Relaxed structures from a DFT study of these cases:
- bis(ethylcyclopentadienyl)ruthenium adsorbed on a full inhibitor layer of 3-hexyne (bound by hexyne + H* → C6H11*; 2.5 per nm²) on amorphous HfO2 with 6.7 OH per nm²
- the reaction O-H* + Ru(EtCp)2 → O-Ru(EtCp)* + EtCpH (Ru(EtCp)2 = bis(ethylcyclopentadienyl)ruthenium) at a full inhibitor layer of 3-hexyne (bound by hexyne + H* → C6H11*; 2.5 per nm²) on amorphous HfO2 with 6.7 OH per nm²
- the reaction O-[C6H11]* + Ru(EtCp)2 → O-Ru(EtCp)* + [C6H11]EtCp (Ru(EtCp)2 = bis(ethylcyclopentadienyl)ruthenium) at a full inhibitor layer of 3-hexyne (bound by hexyne + H* → C6H11*; 2.5 per nm²) on amorphous HfO2 with 6.7 OH per nm²
- bis(ethylcyclopentadienyl)ruthenium adsorbed on a full inhibitor layer of 3-hexyne (bound by hexyne + H* → C6H11*; 2.5 per nm²), less one molecule per cell, on amorphous HfO2 with 6.7 OH per nm²
- the reaction O-H* + Ru(EtCp)2 → O-Ru(EtCp)* + EtCpH (Ru(EtCp)2 = bis(ethylcyclopentadienyl)ruthenium) at a full inhibitor layer of 3-hexyne (bound by hexyne + H* → C6H11*; 2.5 per nm²), less one molecule per cell, on amorphous HfO2 with 6.7 OH per nm²
- the reaction O-[C6H11]* + Ru(EtCp)2 → O-Ru(EtCp)* + [C6H11]EtCp (Ru(EtCp)2 = bis(ethylcyclopentadienyl)ruthenium) at a full inhibitor layer of 3-hexyne (bound by hexyne + H* → C6H11*; 2.5 per nm²), less one molecule per cell, on amorphous HfO2 with 6.7 OH per nm²

They can include metastable forms and reference structures, such as a clean host or a free molecule. Learned potentials proposed many of the starting structures, and made any amorphous part.

A slab (C32H62Hf28O63Ru), relaxed in r2SCAN+rVV10 with the first 49 atoms held:
186
Lattice="11.0452 0 0 -0.3012 10.8186 0 0 0 35" pbc="T T F"
H 3.936 6.808 6
O 4.147 7.473 6.655
H 0.503 1.544 7.021
H 2.618 3.776 7.005
O 1.034 0.885 7.479
O 1.971 3.436 7.627
H 6.892 8.544 7.691
O 1.544 9.102 7.869
O 9.528 8.735 8.066
Hf 3.057 7.979 8.209
H 4.377 10.627 8.22
O 2.018 6.307 8.3
O 4.565 9.685 8.311
O 6.901 8.257 8.61
Hf -0.088 9.996 8.559
O 10.165 4.413 8.75
Hf 2.333 1.742 8.914
O 4.261 1.958 8.916
Hf 1.026 4.792 8.981
H 6.879 6.044 8.958
O 9.872 0.572 9.287
O 6.962 5.309 9.578
O 7.571 2.533 9.751
Hf 8.725 8.243 9.782
O 1.72 0.124 9.932
Hf 5.617 9.168 10.042
O 1.548 3.061 10.13
Hf 8.717 4.309 10.109
O 3.958 7.954 10.117
Hf 5.618 2.347 10.356
O 9.403 6.454 10.389
O 10.53 9.066 10.431
O 5.564 0.263 10.567
Hf 8.797 1.012 10.78
O 7.66 9.826 10.836
O 0.983 5.385 10.872
O 5.046 4.194 10.951
O 6.887 7.56 10.973
O 9.74 2.813 11.216
Hf 6.206 5.764 11.69
O 1.466 8.172 11.661
Hf 0.733 10.249 11.7
Hf -0.152 6.857 11.828
Hf 0.517 3.438 11.92
O 7.726 4.499 11.956
O 4.279 2.079 12.061
O 6.846 1.814 12.203
Hf 3.387 7.977 12.179
O 5.192 9.052 12.168
O 9.963 0.174 12.264
O 0.992 1.489 12.342
O 4.177 6.122 12.349
Hf 5.182 0.304 12.633
O 10.291 5.046 12.604
O 2.785 10.179 12.555
Hf 7.391 8.699 12.747
Hf 4.035 3.956 12.807
O 9.414 8.104 12.796
O 2.073 3.972 13.148
O 6.769 6.893 13.475
O 6.714 10.468 13.481
Hf 7.488 3.154 13.586
O 5.805 4.325 13.579
O 0.449 9.912 13.734
O 0.391 6.882 13.935
Hf 10.79 1.071 13.989
O -0.065 3.165 14.214
O 8.865 1.758 14.274
O 2.991 8.099 14.259
O 4.478 0.064 14.518
Hf 10.228 5.168 14.592
Hf 2.264 10.082 14.75
O 8.274 4.725 14.835
H 5.726 4.97 14.849
Hf 10.149 8.618 14.751
O 7.942 8.779 14.846
O 3.887 2.852 14.947
O 6.521 1.906 14.97
Hf 7.907 0.172 15.141
O 1.569 1.241 15.059
Hf 1.847 3.35 15.122
O 3.156 5.215 15.123
Hf 7.437 6.697 15.393
Hf 1.893 6.825 15.421
O 9.622 10.546 15.393
O 9.473 6.852 15.624
O 0.736 5.048 15.838
O 5.798 5.414 15.781
O 0.977 8.643 15.89
Hf 4.879 1.422 15.964
O 6.566 0.145 16.726
O 3.127 10.757 16.668
Hf 4.195 4.772 16.842
H 8.988 2.987 17
O 6.848 7.579 17.068
O 2.465 3.441 17.198
O 2.998 6.526 17.245
H 1.112 1.251 17.294
H 7.129 4.443 17.308
H 6.13 10.196 17.327
H 2.822 0.148 17.391
O 5.056 2.892 17.465
H 9.362 8.579 17.55
H 4.713 8.715 17.826
H 5.839 3.035 18.031
H 3.183 7.058 18.024
C 9.141 2.913 18.083
C 6.679 8.175 18.242
C 1.379 1.633 18.279
H 10.196 2.697 18.261
C 2.081 2.777 18.335
H 8.722 10.037 18.324
H 8.548 2.065 18.443
C 7.311 4.569 18.372
H 9.402 5.007 18.444
O 5.112 5.402 18.55
C 9.036 9.004 18.5
H 1.053 9.72 18.524
C 5.508 8.771 18.569
C 8.71 4.213 18.766
H 4.554 0.428 19.011
H 1.325 5.276 19.024
C 6.3 5.102 19.101
C 7.911 8.166 19.103
H 8.247 7.128 19.193
H 9.902 9.022 19.162
H 6.266 0.612 19.38
H 10.85 0.709 19.375
C 0.893 0.823 19.443
H 3.449 3.924 19.475
C 1.23 10.247 19.467
C 2.446 3.503 19.59
H 2.309 10.32 19.62
C 5.333 0.165 19.73
H 8.83 4.124 19.848
C 1.443 4.621 19.891
C 5.181 9.464 19.859
H 0.463 4.202 20.13
H 7.679 8.519 20.108
H 4.242 9.052 20.256
H 0.822 9.63 20.27
H 1.079 1.336 20.39
H 2.5 2.808 20.43
H 7.208 2.386 20.632
C 6.394 5.446 20.561
H 6.266 6.531 20.643
H 5.94 9.253 20.615
H 5.08 0.625 20.689
H 1.773 5.225 20.739
H 8.081 10.771 20.668
H 7.397 5.217 20.924
H 4.338 5.074 21.134
C 8.557 0.754 21.372
C 7.936 2.04 21.35
H 5.398 3.674 21.35
C 5.34 4.762 21.43
H -0.078 10.45 22.147
C 8.462 2.797 22.44
H 7.438 8.532 22.419
C 9.474 0.705 22.472
H 5.48 5.026 22.481
H 9.598 9.446 22.569
H 4.978 9.982 22.616
H 8.188 3.808 22.704
C 10.093 10.393 22.807
H 5.912 7.781 22.885
C 9.407 1.977 23.13
Ru 7.442 1.042 23.224
H 4.6 1.715 23.153
C 6.932 7.985 23.217
H 7.436 7.026 23.347
C 5.379 10.586 23.416
C 5.316 1.119 23.7
H 9.972 2.267 24.002
C 10.566 10.389 24.255
C 6.357 10.163 24.373
H 0.434 0.448 24.472
C 6.947 8.793 24.508
H 0.125 9.507 24.467
C 6.068 1.545 24.837
H 7.972 8.883 24.879
H 9.715 10.402 24.94
C 6.895 0.455 25.247
H 6.021 2.518 25.301
H 6.392 8.249 25.282
H 7.579 0.458 26.083

A slab (C32H62Hf28O63Ru), relaxed in r2SCAN+rVV10 with the first 49 atoms held:
186
Lattice="11.0452 0 0 -0.3012 10.8186 0 0 0 35" pbc="T T F"
H 3.936 6.808 6
O 4.147 7.473 6.655
H 0.503 1.544 7.021
H 2.618 3.776 7.005
O 1.034 0.885 7.479
O 1.971 3.436 7.627
H 6.892 8.544 7.691
O 1.544 9.102 7.869
O 9.528 8.735 8.066
Hf 3.057 7.979 8.209
H 4.377 10.627 8.22
O 2.018 6.307 8.3
O 4.565 9.685 8.311
O 6.901 8.257 8.61
Hf -0.088 9.996 8.559
O 10.165 4.413 8.75
Hf 2.333 1.742 8.914
O 4.261 1.958 8.916
Hf 1.026 4.792 8.981
H 6.879 6.044 8.958
O 9.872 0.572 9.287
O 6.962 5.309 9.578
O 7.571 2.533 9.751
Hf 8.725 8.243 9.782
O 1.72 0.124 9.932
Hf 5.617 9.168 10.042
O 1.548 3.061 10.13
Hf 8.717 4.309 10.109
O 3.958 7.954 10.117
Hf 5.618 2.347 10.356
O 9.403 6.454 10.389
O 10.53 9.066 10.431
O 5.564 0.263 10.567
Hf 8.797 1.012 10.78
O 7.66 9.826 10.836
O 0.983 5.385 10.872
O 5.046 4.194 10.951
O 6.887 7.56 10.973
O 9.74 2.813 11.216
Hf 6.206 5.764 11.69
O 1.466 8.172 11.661
Hf 0.733 10.249 11.7
Hf -0.152 6.857 11.828
Hf 0.517 3.438 11.92
O 7.726 4.499 11.956
O 4.279 2.079 12.061
O 6.846 1.814 12.203
Hf 3.387 7.977 12.179
O 5.192 9.052 12.168
O 9.96 0.174 12.265
O 0.99 1.49 12.338
O 4.178 6.123 12.35
Hf 5.182 0.305 12.635
O 10.29 5.048 12.606
O 2.784 10.182 12.558
Hf 7.391 8.7 12.746
Hf 4.038 3.953 12.811
O 9.413 8.105 12.795
O 2.073 3.984 13.143
O 6.767 6.894 13.478
O 6.717 10.469 13.478
Hf 7.489 3.155 13.585
O 5.808 4.331 13.584
O 0.446 9.91 13.734
O 0.385 6.884 13.939
Hf 10.786 1.07 13.986
O -0.064 3.164 14.208
O 8.865 1.759 14.281
O 2.988 8.096 14.259
O 4.486 0.044 14.524
Hf 10.225 5.168 14.594
O 8.273 4.725 14.839
Hf 10.146 8.619 14.751
O 7.944 8.783 14.844
Hf 2.263 10.084 14.753
O 3.883 2.841 14.909
H 5.732 4.955 14.87
O 1.572 1.241 15.041
O 6.513 1.902 14.952
Hf 7.903 0.172 15.143
Hf 1.848 3.35 15.108
O 3.158 5.212 15.134
Hf 7.431 6.699 15.393
Hf 1.889 6.827 15.422
O 9.622 10.549 15.398
O 9.466 6.854 15.627
O 0.737 5.042 15.836
O 5.804 5.401 15.802
O 0.978 8.645 15.89
Hf 4.872 1.429 15.951
O 6.567 0.167 16.733
O 3.113 10.79 16.672
Hf 4.188 4.782 16.856
O 6.799 7.61 17.041
H 0.977 1.298 17.189
H 9.067 3.103 17.175
O 2.483 3.411 17.188
O 2.98 6.532 17.25
H 6.118 10.223 17.337
H 2.792 0.226 17.37
O 5.078 2.905 17.446
H 7.136 4.481 17.414
H 9.292 8.507 17.552
H 4.65 8.754 17.769
H 5.855 3.04 18.019
H 3.183 7.072 18.019
C 1.292 1.615 18.181
C 6.607 8.198 18.215
C 2.086 2.694 18.287
C 9.127 2.984 18.263
H 8.721 9.999 18.314
H 8.503 2.125 18.533
H 10.163 2.76 18.516
C 7.27 4.618 18.484
C 5.43 8.789 18.528
C 8.987 8.953 18.499
H 1.131 9.693 18.537
O 5.055 5.423 18.579
H 9.355 5.059 18.721
C 8.641 4.254 18.96
H 4.767 0.568 19.093
C 7.818 8.179 19.101
H 10.758 0.602 19.16
C 6.229 5.148 19.17
H 1.611 5.205 19.222
H 8.106 7.13 19.218
H 9.848 8.933 19.169
C 0.778 0.796 19.326
H 3.58 3.618 19.468
C 1.199 10.271 19.465
H 6.448 0.5 19.624
C 2.547 3.278 19.582
H 2.258 10.429 19.69
C 5.437 0.144 19.845
C 5.079 9.432 19.838
H 8.682 4.126 20.045
C 1.655 4.444 20.005
H 7.587 8.567 20.094
H 4.063 9.126 20.111
H 0.633 4.107 20.195
H 0.839 1.35 20.266
H 0.767 9.67 20.269
H 2.559 2.509 20.357
H 9.739 6.734 20.446
C 6.272 5.521 20.625
H 5.722 9.051 20.637
H 6.062 6.595 20.681
H 5.139 0.545 20.818
H 1.248 7.497 20.765
H 2.023 4.913 20.918
H 7.279 5.371 21.016
H 4.242 4.955 21.117
H 9.352 10.408 21.131
C 10.303 6.678 21.362
H 5.433 3.695 21.457
C 5.253 4.773 21.48
C 0.613 7.088 21.536
H 3.502 7.417 21.685
C 9.579 10.178 22.162
H 0.967 0.016 22.373
H 5.301 5.103 22.52
H 2.832 8.857 22.457
C 9.835 6.171 22.611
C 3.287 7.882 22.649
H 8.851 5.779 22.814
Ru 10.39 8.269 22.849
C -0.218 10.403 22.819
C 1 6.831 22.891
H 7.659 9.318 22.932
C 8.685 9.602 23.114
H 4.241 8.041 23.155
C 2.364 7.004 23.483
H 2.821 6.012 23.596
C -0.14 6.269 23.551
C 10.716 9.97 24.179
C 9.382 9.476 24.355
H 2.27 7.408 24.496
H 10.872 5.956 24.584
H 1.712 9.945 24.736
C 0.741 10.088 25.219
H 8.973 9.073 25.267
H 1.047 0.295 25.61
H 0.529 8.085 26.009
C 0.587 9.111 26.378
H 10.724 9.312 26.947
H 1.431 9.184 27.065

A slab (C32H62Hf28O63Ru), relaxed in r2SCAN+rVV10 with the first 49 atoms held:
186
Lattice="11.0452 0 0 -0.3012 10.8186 0 0 0 35" pbc="T T F"
H 3.936 6.808 6
O 4.147 7.473 6.655
H 0.503 1.544 7.021
H 2.618 3.776 7.005
O 1.034 0.885 7.479
O 1.971 3.436 7.627
H 6.892 8.544 7.691
O 1.544 9.102 7.869
O 9.528 8.735 8.066
Hf 3.057 7.979 8.209
H 4.377 10.627 8.22
O 2.018 6.307 8.3
O 4.565 9.685 8.311
O 6.901 8.257 8.61
Hf -0.088 9.996 8.559
O 10.165 4.413 8.75
Hf 2.333 1.742 8.914
O 4.261 1.958 8.916
Hf 1.026 4.792 8.981
H 6.879 6.044 8.958
O 9.872 0.572 9.287
O 6.962 5.309 9.578
O 7.571 2.533 9.751
Hf 8.725 8.243 9.782
O 1.72 0.124 9.932
Hf 5.617 9.168 10.042
O 1.548 3.061 10.13
Hf 8.717 4.309 10.109
O 3.958 7.954 10.117
Hf 5.618 2.347 10.356
O 9.403 6.454 10.389
O 10.53 9.066 10.431
O 5.564 0.263 10.567
Hf 8.797 1.012 10.78
O 7.66 9.826 10.836
O 0.983 5.385 10.872
O 5.046 4.194 10.951
O 6.887 7.56 10.973
O 9.74 2.813 11.216
Hf 6.206 5.764 11.69
O 1.466 8.172 11.661
Hf 0.733 10.249 11.7
Hf -0.152 6.857 11.828
Hf 0.517 3.438 11.92
O 7.726 4.499 11.956
O 4.279 2.079 12.061
O 6.846 1.814 12.203
Hf 3.387 7.977 12.179
O 5.192 9.052 12.168
O 9.963 0.174 12.264
O 0.992 1.489 12.341
O 4.177 6.123 12.349
Hf 5.179 0.303 12.636
O 10.29 5.047 12.604
O 2.785 10.182 12.558
Hf 7.392 8.699 12.746
Hf 4.036 3.954 12.808
O 9.415 8.105 12.797
O 2.072 3.98 13.146
O 6.77 6.895 13.474
O 6.715 10.468 13.479
Hf 7.486 3.156 13.584
O 5.805 4.331 13.58
O 0.448 9.911 13.734
O 0.393 6.879 13.935
Hf 10.787 1.072 13.987
O -0.063 3.165 14.209
O 8.864 1.76 14.276
O 2.991 8.097 14.259
O 4.483 0.048 14.527
Hf 10.229 5.166 14.592
O 8.273 4.729 14.833
H 5.72 4.984 14.847
Hf 10.15 8.62 14.752
O 7.941 8.78 14.847
Hf 2.262 10.082 14.753
O 3.885 2.84 14.917
O 6.516 1.904 14.963
Hf 7.903 0.174 15.141
O 1.567 1.241 15.053
Hf 1.85 3.349 15.114
O 3.161 5.213 15.129
Hf 7.441 6.703 15.392
Hf 1.894 6.823 15.419
O 9.62 10.547 15.394
O 9.477 6.851 15.622
O 0.739 5.042 15.839
O 5.792 5.431 15.779
O 0.979 8.642 15.888
Hf 4.872 1.427 15.959
O 6.566 0.153 16.73
O 3.104 10.783 16.675
H 9.004 3.143 16.894
Hf 4.2 4.784 16.85
O 6.874 7.579 17.078
O 2.497 3.424 17.182
H 1.072 1.269 17.267
H 7.119 4.507 17.289
O 2.994 6.529 17.25
H 6.136 10.206 17.333
H 2.782 0.202 17.376
O 5.082 2.906 17.448
H 9.436 8.391 17.593
H 4.741 8.708 17.816
H 5.875 3.048 17.997
C 9.199 3.046 17.969
H 3.168 7.064 18.03
H 10.265 2.867 18.107
C 1.307 1.674 18.25
H 8.824 9.926 18.231
H 8.651 2.167 18.324
C 2.048 2.792 18.313
C 6.7 8.171 18.253
C 7.319 4.619 18.351
H 9.388 5.14 18.375
C 9.097 8.901 18.496
O 5.107 5.399 18.57
C 5.527 8.769 18.569
C 8.74 4.31 18.698
H 4.427 0.344 19
H 1.312 5.302 18.979
H 1.244 9.832 18.982
C 6.305 5.11 19.105
C 7.925 8.147 19.124
H 10.718 0.698 19.175
H 9.944 8.948 19.182
H 6.126 0.649 19.349
H 8.212 7.101 19.264
C 0.702 0.971 19.427
H 3.406 3.912 19.486
C 2.392 3.514 19.577
C 5.229 0.142 19.713
H 8.899 4.203 19.774
C 1.16 10.522 19.828
C 1.406 4.653 19.853
C 5.168 9.454 19.856
H 0.414 4.255 20.08
H 7.699 8.551 20.112
H 2.17 10.764 20.167
H 0.623 1.639 20.288
H 4.252 8.997 20.258
H 7.759 10.717 20.29
H 2.409 2.815 20.416
H 7.419 2.502 20.505
C 6.404 5.406 20.575
H 5.938 9.289 20.613
H 0.648 9.994 20.638
H 4.957 0.596 20.67
H 1.734 5.261 20.7
H 6.263 6.486 20.7
H 7.412 5.175 20.926
C 8.463 0.588 21.013
C 8.126 1.97 21.124
H 4.358 4.983 21.153
H 5.438 3.588 21.284
C 5.367 4.67 21.421
C 9.449 0.293 22.003
C 8.91 2.527 22.179
H 9.619 10.153 22.167
H 1.455 1.251 22.544
H 8.896 3.555 22.51
H 5.517 4.881 22.483
H 7.593 8.467 22.491
H 1.019 2.96 22.627
C 9.729 1.491 22.736
H 4.991 10.031 22.68
H 5.985 7.867 22.9
Ru 7.626 0.964 22.994
H 4.823 1.839 23.039
C 1.088 2.037 23.208
C 7 8.002 23.281
C 5.488 10.668 23.395
H 7.409 7.011 23.482
C 5.54 1.243 23.582
C 10.769 1.662 23.795
H 1.828 2.186 23.997
C 6.498 10.256 24.324
H 10.857 0.736 24.37
H 10.445 2.436 24.496
C 7.013 8.867 24.535
C 6.391 1.704 24.631
H 8.029 8.929 24.934
H 6.431 2.71 25.019
C 7.164 0.593 25.088
H 6.409 8.384 25.313
H 7.894 0.611 25.883

A slab (C18H44Hf28O63), relaxed in r2SCAN+rVV10 with the first 49 atoms held:
153
Lattice="11.0452 0 0 -0.3012 10.8186 0 0 0 30" pbc="T T F"
H 3.936 6.808 6
O 4.147 7.473 6.655
H 0.503 1.544 7.021
H 2.618 3.776 7.005
O 1.034 0.885 7.479
O 1.971 3.436 7.627
H 6.892 8.544 7.691
O 1.544 9.102 7.87
O 9.528 8.735 8.066
Hf 3.057 7.979 8.209
H 4.377 10.627 8.22
O 2.018 6.307 8.3
O 4.565 9.685 8.312
O 6.901 8.257 8.61
Hf -0.088 9.996 8.559
O 10.165 4.413 8.75
Hf 2.333 1.742 8.914
O 4.261 1.958 8.916
Hf 1.026 4.792 8.981
H 6.879 6.044 8.958
O 9.872 0.572 9.287
O 6.962 5.309 9.578
O 7.571 2.533 9.751
Hf 8.725 8.243 9.782
O 1.72 0.124 9.932
Hf 5.617 9.168 10.042
O 1.548 3.061 10.13
Hf 8.717 4.309 10.109
O 3.958 7.954 10.117
Hf 5.618 2.347 10.356
O 9.403 6.454 10.389
O 10.53 9.066 10.431
O 5.564 0.263 10.567
Hf 8.797 1.012 10.78
O 7.66 9.826 10.836
O 0.983 5.385 10.872
O 5.046 4.194 10.951
O 6.887 7.56 10.973
O 9.74 2.813 11.216
Hf 6.206 5.764 11.69
O 1.466 8.172 11.661
Hf 0.733 10.249 11.7
Hf -0.152 6.857 11.828
Hf 0.517 3.438 11.92
O 7.726 4.499 11.956
O 4.279 2.079 12.061
O 6.846 1.814 12.203
Hf 3.387 7.977 12.179
O 5.192 9.052 12.168
O 9.961 0.173 12.265
O 0.99 1.487 12.341
O 4.177 6.121 12.349
Hf 5.181 0.304 12.633
O 10.29 5.046 12.601
O 2.785 10.179 12.556
Hf 7.39 8.698 12.748
Hf 4.037 3.958 12.807
O 9.412 8.105 12.796
O 2.075 3.966 13.145
O 6.768 6.891 13.476
O 6.712 10.467 13.484
Hf 7.488 3.152 13.588
O 5.806 4.323 13.583
O 0.447 9.911 13.734
O 0.39 6.882 13.931
Hf 10.787 1.069 13.987
O -0.066 3.162 14.205
O 8.864 1.754 14.277
O 2.992 8.101 14.258
O 4.474 0.07 14.518
Hf 10.227 5.167 14.587
O 8.275 4.72 14.838
Hf 10.148 8.618 14.752
O 7.939 8.778 14.849
Hf 2.263 10.083 14.75
H 5.732 4.964 14.86
O 6.523 1.905 14.977
O 3.889 2.857 14.961
Hf 7.905 0.169 15.146
O 1.569 1.239 15.056
Hf 1.845 3.346 15.116
O 3.157 5.216 15.112
Hf 7.44 6.694 15.394
Hf 1.892 6.824 15.415
O 9.621 10.544 15.396
O 9.475 6.849 15.618
O 0.735 5.045 15.831
O 5.804 5.407 15.792
O 0.978 8.643 15.888
Hf 4.881 1.42 15.971
O 6.564 0.14 16.735
O 3.134 10.755 16.672
Hf 4.186 4.763 16.832
H 8.967 2.94 17.147
O 6.883 7.563 17.083
O 2.445 3.438 17.189
O 2.987 6.52 17.234
H 1.129 1.23 17.3
H 6.126 10.192 17.336
H 2.838 0.131 17.406
H 7.12 4.435 17.383
O 5.043 2.887 17.474
H 9.379 8.429 17.588
H 4.717 8.662 17.8
H 3.163 7.038 18.025
H 5.804 3.034 18.068
C 9.034 2.826 18.235
C 1.367 1.634 18.283
C 2.038 2.797 18.331
C 6.683 8.156 18.254
H 8.791 9.955 18.273
H 8.379 1.996 18.519
H 10.063 2.561 18.48
C 7.252 4.543 18.457
C 9.061 8.921 18.507
H 1.059 9.712 18.531
O 5.062 5.412 18.554
C 5.495 8.728 18.56
H 9.351 4.898 18.679
C 8.609 4.124 18.926
H 1.26 5.31 18.857
H 4.724 0.459 19.082
C 6.224 5.093 19.147
C 7.895 8.165 19.141
H 9.918 8.94 19.18
H 8.194 7.126 19.311
H 10.863 0.687 19.398
C 0.905 0.817 19.451
H 3.364 3.98 19.471
C 1.255 10.248 19.465
H 6.396 0.477 19.642
C 2.354 3.574 19.568
H 2.336 10.338 19.585
C 1.353 4.717 19.769
C 5.4 0.078 19.852
C 5.119 9.364 19.867
H 8.647 3.998 20.011
H 0.365 4.32 20.01
H 7.654 8.601 20.112
H 4.122 9.007 20.152
H 0.878 9.635 20.288
H 1.105 1.327 20.395
H 2.367 2.923 20.443
H 1.665 5.378 20.58
C 6.272 5.432 20.609
H 6.142 6.517 20.689
H 5.785 9.028 20.665
H 5.066 0.478 20.813
H 7.261 5.201 21.007
H 4.2 5.071 21.134
H 5.241 3.657 21.329
C 5.193 4.743 21.441
H 5.313 4.981 22.499

A slab (C18H44Hf28O63), relaxed in r2SCAN+rVV10 with the first 49 atoms held:
153
Lattice="11.0452 0 0 -0.3012 10.8186 0 0 0 30" pbc="T T F"
H 3.936 6.808 6
O 4.147 7.473 6.655
H 0.503 1.544 7.021
H 2.618 3.776 7.005
O 1.034 0.885 7.479
O 1.971 3.436 7.627
H 6.892 8.544 7.691
O 1.544 9.102 7.87
O 9.528 8.735 8.066
Hf 3.057 7.979 8.209
H 4.377 10.627 8.22
O 2.018 6.307 8.3
O 4.565 9.685 8.312
O 6.901 8.257 8.61
Hf -0.088 9.996 8.559
O 10.165 4.413 8.75
Hf 2.333 1.742 8.914
O 4.261 1.958 8.916
Hf 1.026 4.792 8.981
H 6.879 6.044 8.958
O 9.872 0.572 9.287
O 6.962 5.309 9.578
O 7.571 2.533 9.751
Hf 8.725 8.243 9.782
O 1.72 0.124 9.932
Hf 5.617 9.168 10.042
O 1.548 3.061 10.13
Hf 8.717 4.309 10.109
O 3.958 7.954 10.117
Hf 5.618 2.347 10.356
O 9.403 6.454 10.389
O 10.53 9.066 10.431
O 5.564 0.263 10.567
Hf 8.797 1.012 10.78
O 7.66 9.826 10.836
O 0.983 5.385 10.872
O 5.046 4.194 10.951
O 6.887 7.56 10.973
O 9.74 2.813 11.216
Hf 6.206 5.764 11.69
O 1.466 8.172 11.661
Hf 0.733 10.249 11.7
Hf -0.152 6.857 11.828
Hf 0.517 3.438 11.92
O 7.726 4.499 11.956
O 4.279 2.079 12.061
O 6.846 1.814 12.203
Hf 3.387 7.977 12.179
O 5.192 9.052 12.168
O 9.962 0.172 12.264
O 0.99 1.487 12.341
O 4.176 6.121 12.347
Hf 5.177 0.303 12.634
O 10.292 5.046 12.603
O 2.787 10.179 12.555
Hf 7.39 8.699 12.748
Hf 4.036 3.961 12.804
O 9.414 8.104 12.795
O 2.075 3.959 13.144
O 6.767 6.893 13.475
O 6.709 10.467 13.486
Hf 7.489 3.15 13.587
O 5.806 4.322 13.579
O 0.449 9.911 13.734
O 0.392 6.881 13.933
Hf 10.789 1.069 13.988
O -0.066 3.163 14.211
O 8.865 1.753 14.272
O 2.993 8.101 14.258
O 4.471 0.073 14.52
Hf 10.229 5.167 14.59
O 8.275 4.722 14.834
H 5.734 4.967 14.844
Hf 10.15 8.617 14.751
O 7.942 8.778 14.846
Hf 2.263 10.083 14.754
O 6.525 1.905 14.98
O 3.894 2.864 14.978
Hf 7.906 0.168 15.146
O 1.572 1.24 15.057
Hf 1.845 3.347 15.12
O 3.155 5.215 15.102
Hf 7.44 6.694 15.393
Hf 1.896 6.824 15.418
O 9.622 10.544 15.395
O 9.476 6.85 15.62
O 0.738 5.047 15.834
O 5.803 5.41 15.778
O 0.98 8.643 15.888
Hf 4.884 1.415 15.977
O 6.567 0.135 16.735
O 3.13 10.754 16.679
Hf 4.194 4.751 16.82
H 8.965 2.999 17
O 6.87 7.572 17.073
O 2.45 3.442 17.19
O 3.004 6.511 17.231
H 1.115 1.242 17.305
H 7.125 4.429 17.322
H 6.131 10.189 17.339
H 2.834 0.131 17.412
O 5.045 2.876 17.481
H 9.362 8.498 17.568
H 4.721 8.685 17.814
H 3.201 7.028 18.017
C 9.08 2.855 18.081
H 5.815 3.027 18.061
C 1.35 1.653 18.285
H 10.125 2.61 18.275
C 2.039 2.805 18.331
C 6.684 8.153 18.252
H 8.765 9.981 18.333
H 8.457 2 18.365
C 7.279 4.535 18.393
O 5.09 5.397 18.536
C 9.053 8.941 18.515
H 9.377 4.913 18.596
C 5.504 8.735 18.571
H 1.119 9.741 18.671
C 8.649 4.12 18.827
H 1.284 5.324 18.902
H 4.745 0.468 19.094
C 6.263 5.077 19.106
C 7.904 8.142 19.129
H 8.218 7.101 19.25
H 9.921 8.94 19.174
H 10.821 0.699 19.349
C 0.852 0.87 19.462
H 3.384 3.972 19.465
H 6.424 0.484 19.628
C 2.373 3.569 19.571
C 1.248 10.33 19.585
C 1.381 4.713 19.802
H 2.319 10.463 19.757
C 5.43 0.089 19.856
H 8.709 3.956 19.907
C 5.143 9.375 19.879
H 0.392 4.319 20.046
H 7.668 8.532 20.12
H 4.147 9.024 20.176
H 0.975 1.433 20.39
H 2.396 2.905 20.437
H 0.845 9.747 20.416
H 1.707 5.355 20.623
C 6.336 5.396 20.571
H 6.147 6.47 20.675
H 5.819 9.041 20.67
H 5.112 0.497 20.819
H 7.347 5.212 20.938
H 4.302 4.909 21.148
H 5.423 3.551 21.274
C 5.32 4.629 21.417
H 5.459 4.846 22.478
